Relaxed crystal structures

Cu(NO3)2 (C2/c), relaxed in r2SCAN:
{"group": "C2/c", "cell": {"a": 9.573, "b": 7.976, "c": 7.525, "beta": 67.99}, "sites": [["Cu", "4c", 0.25, 0.25, 0], ["N", "8f", 0.2597, 0.5426, 0.2133], ["O", "8f", 0.3275, 0.4588, 0.0614], ["O", "8f", 0.3344, 0.6675, 0.237], ["O", "8f", 0.1343, 0.5098, 0.3268]]}

Cu(NO3)2 (C2/c), relaxed in r2SCAN:
{"group": "C2/c", "cell": {"a": 10.47, "b": 7.741, "c": 7.852, "beta": 121.76}, "sites": [["Cu", "4c", 0.25, 0.25, 0], ["N", "8f", 0.2723, 0.5303, 0.257], ["O", "8f", 0.336, 0.445, 0.1841], ["O", "8f", 0.3528, 0.6505, 0.3767], ["O", "8f", 0.1449, 0.5038, 0.217]]}

Cu(NO3)2 (C2/c), relaxed in PBEsol:
{"group": "C2/c", "cell": {"a": 10.322, "b": 7.973, "c": 7.657, "beta": 70.57}, "sites": [["Cu", "4c", 0.25, 0.25, 0], ["N", "8f", 0.2595, 0.533, 0.2243], ["O", "8f", 0.3226, 0.4512, 0.077], ["O", "8f", 0.3284, 0.657, 0.253], ["O", "8f", 0.145, 0.4991, 0.3276]]}
